Relaxed surfaces of MgIrGe (Pnma)

Miller indices refer to the conventional cell with roughly a = 6.5 Å, b = 4.0 Å, c = 7.3 Å. A slab's termination, or an adsorbate's site, needn't be the most stable one. Unless it was free, the lattice is the bulk crystal's, which may come from another functional.

A (101) slab (12 Ge, 12 Ir and 12 Mg atoms), relaxed in r2SCAN:
36
Lattice="4.1102 0 0 0 9.7775 0 0 0 27.4487" pbc="T T F"
Ge 3.083 2.19 7.152
Mg 3.083 9.211 7.425
Mg 1.028 4.287 7.471
Ir 1.028 7.05 8.079
Ir 1.028 1.588 8.296
Ge 3.083 5.89 8.287
Ir 3.083 3.587 9.324
Ge 1.028 9.168 9.343
Ir 3.083 8.011 9.885
Mg 1.028 5.728 10.378
Ge 1.028 2.843 10.464
Mg 3.083 0.963 10.569
Mg 3.083 4.011 12.147
Ge 3.083 6.891 12.068
Mg 1.028 8.807 12.128
Ir 1.028 1.764 12.717
Ir 1.028 6.172 13.165
Ge 3.083 0.612 13.387
Ge 1.028 3.886 14.062
Ir 3.083 8.103 14.284
Ir 3.083 2.734 14.732
Mg 1.028 0.487 15.302
Mg 3.083 5.469 15.321
Ge 1.028 7.384 15.38
Mg 1.028 3.535 16.88
Ge 3.083 1.655 16.984
Mg 3.083 8.547 17.07
Ir 1.028 6.265 17.564
Ir 1.028 0.911 18.124
Ge 3.083 5.108 18.106
Ir 3.083 2.91 19.153
Ge 1.028 8.385 19.162
Ir 3.083 7.226 19.37
Mg 3.083 0.211 19.978
Mg 1.028 5.065 20.023
Ge 1.028 2.308 20.297

A (001) slab (8 Ge, 8 Ir and 8 Mg atoms), relaxed in r2SCAN:
24
Lattice="4.1102 0 0 0 6.6317 0 0 0 27.5164" pbc="T T F"
Mg 1.028 3.059 7.325
Ge 3.083 5.36 7.372
Ir 3.083 1.083 8.199
Ir 1.028 5.558 8.645
Ge 1.028 1.328 9.409
Mg 3.083 3.462 9.55
Mg 3.083 0.113 10.769
Ge 1.028 4.691 10.945
Ir 1.028 2.259 11.676
Ir 3.083 4.389 12.241
Ge 3.083 1.963 12.967
Mg 1.028 6.526 13.152
Mg 1.028 3.211 14.364
Ge 3.083 5.279 14.55
Ir 3.083 1.073 15.275
Ir 1.028 5.574 15.841
Ge 1.028 1.375 16.571
Mg 3.083 3.429 16.747
Mg 3.083 0.146 17.967
Ge 1.028 4.643 18.108
Ir 1.028 2.242 18.872
Ir 3.083 4.399 19.317
Ge 3.083 2.044 20.144
Mg 1.028 6.375 20.192

A (112) slab (20 Ge, 20 Ir and 20 Mg atoms), relaxed in r2SCAN:
60
Lattice="7.8021 0 0 -3.4715 10.022 0 0 0 25.9762" pbc="T T F"
Ge 3.697 8.026 7.391
Ir -2.747 9.995 7.438
Ge -1.331 5.409 7.483
Mg 2.769 2.214 7.819
Mg 0.793 7.102 7.876
Ir 5.592 3.272 8.122
Mg 3.552 5.131 8.092
Mg 5.612 0.173 8.208
Ir 0.745 4.267 8.179
Ge -0.101 2 8.318
Ge -0.607 9.508 8.403
Ir -2.014 7.445 8.647
Ir 2.917 7.489 9.67
Ge 1.529 5.507 10.05
Ge 4.282 3.052 10.089
Mg -2.843 9.809 10.141
Mg -1.278 4.778 10.214
Ir 6.396 1.689 10.445
Ir 3.528 0.758 10.492
Mg 1.481 2.746 10.653
Mg -0.125 7.824 10.763
Ge 2.158 9.44 10.931
Ge 4.99 7.066 10.968
Ir 3.623 5.058 11.326
Ir 0.703 5.001 12.261
Ge -0.659 2.974 12.398
Ge 2.163 0.554 12.503
Mg 4.322 2.304 12.769
Mg 2.808 7.313 12.804
Ir -2.126 8.323 12.996
Ir 0.82 9.285 12.98
Mg 7.159 0.274 13.172
Mg 5.645 5.282 13.208
Ge 0.002 7.032 13.473
Ge 2.824 4.612 13.578
Ir 1.462 2.585 13.716
Ir 6.345 2.528 14.65
Ge 4.977 0.521 15.008
Ge 4.338 8.169 15.045
Mg -1.181 9.785 15.213
Mg 0.685 4.841 15.323
Ir 3.571 5.898 15.532
Ir -1.363 6.829 15.485
Mg 3.443 2.809 15.762
Mg 1.536 7.799 15.835
Ge 0.636 2.079 15.926
Ge 5.686 4.534 15.887
Ir 7.051 0.098 16.306
Ir 4.179 0.141 17.329
Ge -0.699 8.1 17.573
Ge 2.266 5.586 17.658
Ir 1.421 3.32 17.798
Mg 4.356 7.413 17.768
Mg 6.415 2.455 17.884
Ir 4.376 4.314 17.854
Mg 1.372 0.484 18.1
Mg -0.604 5.372 18.157
Ge 3.496 2.178 18.493
Ir 1.44 7.613 18.539
Ge 2.799 9.582 18.585

A (101) slab (8 Ge, 8 Ir and 8 Mg atoms), relaxed in r2SCAN:
24
Lattice="4.1102 0 0 0 9.7775 0 0 0 22.5756" pbc="T T F"
Ge 3.083 2.154 7.135
Mg 3.083 9.144 7.427
Mg 1.028 4.291 7.478
Ir 1.028 7.048 8.096
Ir 1.028 1.571 8.284
Ge 3.083 5.901 8.291
Ir 3.083 3.599 9.279
Ge 1.028 9.155 9.343
Ir 3.083 7.997 9.938
Ge 1.028 2.879 10.424
Mg 1.028 5.784 10.433
Mg 3.083 0.979 10.475
Mg 3.083 3.994 12.143
Mg 1.028 8.799 12.1
Ge 3.083 6.898 12.151
Ir 1.028 1.781 12.638
Ge 3.083 0.622 13.232
Ir 1.028 6.179 13.297
Ge 1.028 3.876 14.285
Ir 3.083 8.207 14.292
Ir 3.083 2.729 14.48
Mg 1.028 0.633 15.149
Mg 3.083 5.487 15.098
Ge 1.028 7.624 15.441

A (101) slab with H added as an adsorbate (16 Ge, 1 H, 16 Ir and 16 Mg atoms), relaxed in r2SCAN with the first 24 atoms held:
49
Lattice="8.2204 0 0 0 9.7775 0 0 0 22.5756" pbc="T T F"
Ge 3.083 2.154 5.885
Ge 7.193 2.154 5.885
Mg 1.028 4.291 6.228
Mg 5.138 4.291 6.228
Mg 3.083 9.144 6.177
Mg 7.193 9.144 6.177
Ir 1.028 7.048 6.846
Ir 5.138 7.048 6.846
Ir 1.028 1.571 7.034
Ir 5.138 1.571 7.034
Ge 3.083 5.901 7.041
Ge 7.193 5.901 7.041
Ir 3.083 3.599 8.029
Ir 7.193 3.599 8.029
Ge 1.028 9.155 8.093
Ge 5.138 9.155 8.093
Ir 3.083 7.997 8.688
Ir 7.193 7.997 8.688
Mg 3.083 0.979 9.225
Mg 7.193 0.979 9.225
Ge 1.028 2.879 9.174
Ge 5.138 2.879 9.174
Mg 1.028 5.784 9.183
Mg 5.138 5.784 9.183
Mg 3.083 3.975 10.871
Mg 7.193 3.985 10.861
Ge 3.083 6.897 10.903
Ge 7.193 6.9 10.905
Mg 1.032 8.79 10.852
Mg 5.133 8.79 10.852
Ir 1.054 1.781 11.393
Ir 5.111 1.781 11.393
Ge 3.083 0.603 12.006
Ge 7.193 0.608 11.972
Ir 1.027 6.166 12.063
Ir 5.139 6.166 12.063
Ge 1.009 3.845 12.918
Ge 5.156 3.845 12.918
Ir 3.083 8.196 13.054
Ir 7.193 8.195 13.06
Ir 7.193 2.706 13.22
Ir 3.083 2.729 13.359
Mg 3.083 5.474 13.802
Mg 1.004 0.606 13.908
Mg 5.162 0.606 13.908
Mg 7.193 5.449 13.859
Ge 1.029 7.589 14.205
Ge 5.137 7.589 14.205
H 3.083 3.248 14.896

A (101) slab with CO added as an adsorbate (1 C, 16 Ge, 16 Ir, 16 Mg and 1 O atoms), relaxed in r2SCAN with the first 24 atoms held:
50
Lattice="8.2204 0 0 0 9.7775 0 0 0 22.5756" pbc="T T F"
Ge 3.083 2.154 5.885
Ge 7.193 2.154 5.885
Mg 1.028 4.291 6.228
Mg 5.138 4.291 6.228
Mg 3.083 9.144 6.177
Mg 7.193 9.144 6.177
Ir 1.028 7.048 6.846
Ir 5.138 7.048 6.846
Ir 1.028 1.571 7.034
Ir 5.138 1.571 7.034
Ge 3.083 5.901 7.041
Ge 7.193 5.901 7.041
Ir 3.083 3.599 8.029
Ir 7.193 3.599 8.029
Ge 1.028 9.155 8.093
Ge 5.138 9.155 8.093
Ir 3.083 7.997 8.688
Ir 7.193 7.997 8.688
Mg 3.083 0.979 9.225
Mg 7.193 0.979 9.225
Ge 1.028 2.879 9.174
Ge 5.138 2.879 9.174
Mg 1.028 5.784 9.183
Mg 5.138 5.784 9.183
Mg 1.038 8.794 10.849
Mg 5.127 8.794 10.849
Mg 3.083 3.925 10.873
Mg 7.193 4.007 10.855
Ge 3.083 6.871 10.891
Ge 7.193 6.911 10.902
Ir 1.066 1.794 11.398
Ir 5.099 1.794 11.398
Ge 3.083 0.587 12.018
Ge 7.193 0.619 11.979
Ir 1.023 6.173 12.049
Ir 5.142 6.173 12.049
Ge 1.029 3.853 12.903
Ge 5.136 3.853 12.903
Ir 3.082 8.164 13.032
Ir 7.193 8.198 13.064
Ir 7.193 2.729 13.195
Ir 3.083 2.638 13.532
Mg 3.083 5.484 13.771
Mg 1.004 0.59 13.894
Mg 5.162 0.591 13.894
Mg 7.193 5.439 13.869
Ge 1.032 7.59 14.201
Ge 5.133 7.591 14.2
C 3.082 2.551 15.373
O 3.082 2.54 16.535

A (101) slab with CO added as an adsorbate (1 C, 16 Ge, 16 Ir, 16 Mg and 1 O atoms), relaxed in r2SCAN with the first 24 atoms held:
50
Lattice="8.2204 0 0 0 9.7775 0 0 0 22.5756" pbc="T T F"
Ge 3.083 2.154 5.885
Ge 7.193 2.154 5.885
Mg 1.028 4.291 6.228
Mg 5.138 4.291 6.228
Mg 3.083 9.144 6.177
Mg 7.193 9.144 6.177
Ir 1.028 7.048 6.846
Ir 5.138 7.048 6.846
Ir 1.028 1.571 7.034
Ir 5.138 1.571 7.034
Ge 3.083 5.901 7.041
Ge 7.193 5.901 7.041
Ir 3.083 3.599 8.029
Ir 7.193 3.599 8.029
Ge 1.028 9.155 8.093
Ge 5.138 9.155 8.093
Ir 3.083 7.997 8.688
Ir 7.193 7.997 8.688
Mg 3.083 0.979 9.225
Mg 7.193 0.979 9.225
Ge 1.028 2.879 9.174
Ge 5.138 2.879 9.174
Mg 1.028 5.784 9.183
Mg 5.138 5.784 9.183
Mg 7.21 4.026 10.849
Mg 1.068 8.81 10.847
Mg 3.084 3.925 10.875
Ge 3.077 6.863 10.882
Ge 7.19 6.928 10.905
Mg 5.126 8.797 10.86
Ir 1.105 1.804 11.407
Ir 5.134 1.784 11.399
Ge 7.228 0.629 11.955
Ir 1.013 6.193 12.037
Ir 5.137 6.174 12.04
Ge 3.132 0.584 12.059
Ge 1.032 3.89 12.93
Ge 5.132 3.851 12.898
Ir 3.028 8.141 13.019
Ir 7.188 8.222 13.075
Ir 7.202 2.743 13.172
Ir 3.061 2.631 13.499
Mg 3.083 5.476 13.793
Mg 1.013 0.57 13.888
Mg 7.172 5.455 13.857
Mg 5.439 0.649 14.052
Ge 1.004 7.573 14.228
Ge 5.095 7.634 14.154
C 3.669 1.974 15.085
O 4.332 1.393 15.887
